Relaxed structures from a DFT study of the reaction SiHCl3(g) → SiHCl2* + Cl* (dissociative adsorption) at two neighbouring top atoms (bare C and bare C) on otherwise H-covered 4H-SiC(000-1)

They can include metastable forms and reference structures, such as a clean host or a free molecule. Learned potentials proposed many of the starting structures, and made any amorphous part.

A slab (C48Cl3H23Si49, net moment 2 μB), relaxed in r2SCAN+rVV10 with the first 36 atoms held:
123
Lattice="10.6518 0 0 -5.3259 9.2247 0 0 0 27.5" pbc="T T F"
H 3.551 0 6
H 8.877 0 6
H 0.888 1.538 6
H 6.213 1.538 6
H -1.775 3.075 6
H 3.551 3.075 6
H 0.888 4.612 6
H 6.213 4.612 6
H -1.775 6.15 6
H 3.551 6.15 6
H -4.438 7.687 6
H 0.888 7.687 6
Si 3.551 0 7.49
Si 8.877 0 7.49
Si 0.888 1.538 7.49
Si 6.213 1.538 7.49
Si -1.775 3.075 7.49
Si 3.551 3.075 7.49
Si 0.888 4.612 7.49
Si 6.213 4.612 7.49
Si -1.775 6.15 7.49
Si 3.551 6.15 7.49
Si -4.438 7.687 7.49
Si 0.888 7.687 7.49
C 0 0 8.117
C 5.326 0 8.117
C 2.663 1.538 8.117
C 7.989 1.538 8.117
C 0 3.075 8.117
C 5.326 3.075 8.117
C -2.663 4.612 8.117
C 2.663 4.612 8.117
C 0 6.15 8.117
C 5.326 6.15 8.117
C -2.663 7.687 8.117
C 2.663 7.687 8.117
Si 0 0 10.007
Si 5.325 0 10.008
Si 2.664 1.538 10.009
Si 7.99 1.537 10.007
Si 0 3.076 10.007
Si 5.325 3.075 10.008
Si -2.663 4.612 10.007
Si 2.663 4.612 10.008
Si 5.326 6.149 10.007
Si 0 6.15 10.007
Si -2.663 7.688 10.008
Si 2.663 7.688 10.007
C 3.55 -0.001 10.645
C 8.877 0 10.642
C 0.887 1.538 10.64
C 6.215 1.537 10.64
C -1.775 3.075 10.642
C 3.55 3.076 10.644
C 0.887 4.613 10.641
C 6.214 4.612 10.641
C -1.776 6.149 10.639
C 3.55 6.15 10.641
C 0.888 7.687 10.64
C 6.213 7.686 10.641
Si 8.877 0 12.526
Si 0.882 1.537 12.523
Si 6.22 1.537 12.522
Si -1.776 3.074 12.525
Si 3.55 3.079 12.533
Si 0.885 4.614 12.525
Si 6.217 4.614 12.525
Si -1.776 6.146 12.522
Si 3.55 6.153 12.525
Si 0.891 7.685 12.524
Si 6.21 7.686 12.524
Si -1.776 9.221 12.533
C 1.766 0 13.148
C 4.447 1.539 13.139
C 1.768 3.074 13.149
C -0.883 7.678 13.147
C 9.761 1.537 13.157
C 7.102 3.076 13.157
C -0.89 4.611 13.154
C 4.442 4.62 13.15
C 1.777 6.149 13.156
C -3.549 6.152 13.154
C 4.437 7.688 13.157
C 1.776 9.224 13.155
Si 9.76 1.537 15.049
Si 7.103 3.076 15.048
Si -0.89 4.611 15.044
Si 1.776 6.147 15.048
Si -3.548 6.154 15.044
Si 4.437 7.689 15.049
Si 1.776 9.222 15.046
Si 1.762 0.001 15.052
Si 4.451 1.535 15.058
Si 1.761 3.074 15.056
Si 4.445 4.627 15.055
Si -0.88 7.672 15.051
C 3.55 3.077 15.498
C -1.776 9.218 15.485
C 8.875 0 15.644
C -1.776 3.075 15.644
C 0.881 4.615 15.641
C 6.22 4.616 15.644
C -1.776 6.145 15.646
C 3.549 6.154 15.65
C 0.892 7.685 15.646
C 6.211 7.685 15.647
C 0.881 1.537 15.652
C 6.222 1.536 15.65
H 8.874 0 16.745
H -1.773 3.077 16.745
H 0.874 4.617 16.739
H 6.235 4.631 16.744
H -1.777 6.142 16.746
H 0.893 7.686 16.747
H 6.211 7.683 16.747
H 0.878 1.537 16.753
H 6.234 1.524 16.75
H 3.545 6.157 16.75
H 4.991 3.266 18.105
Cl 3.443 0.916 18.725
Si 4.008 2.829 19.099
Cl 2.383 4.05 19.051
Cl 4.842 2.931 20.951
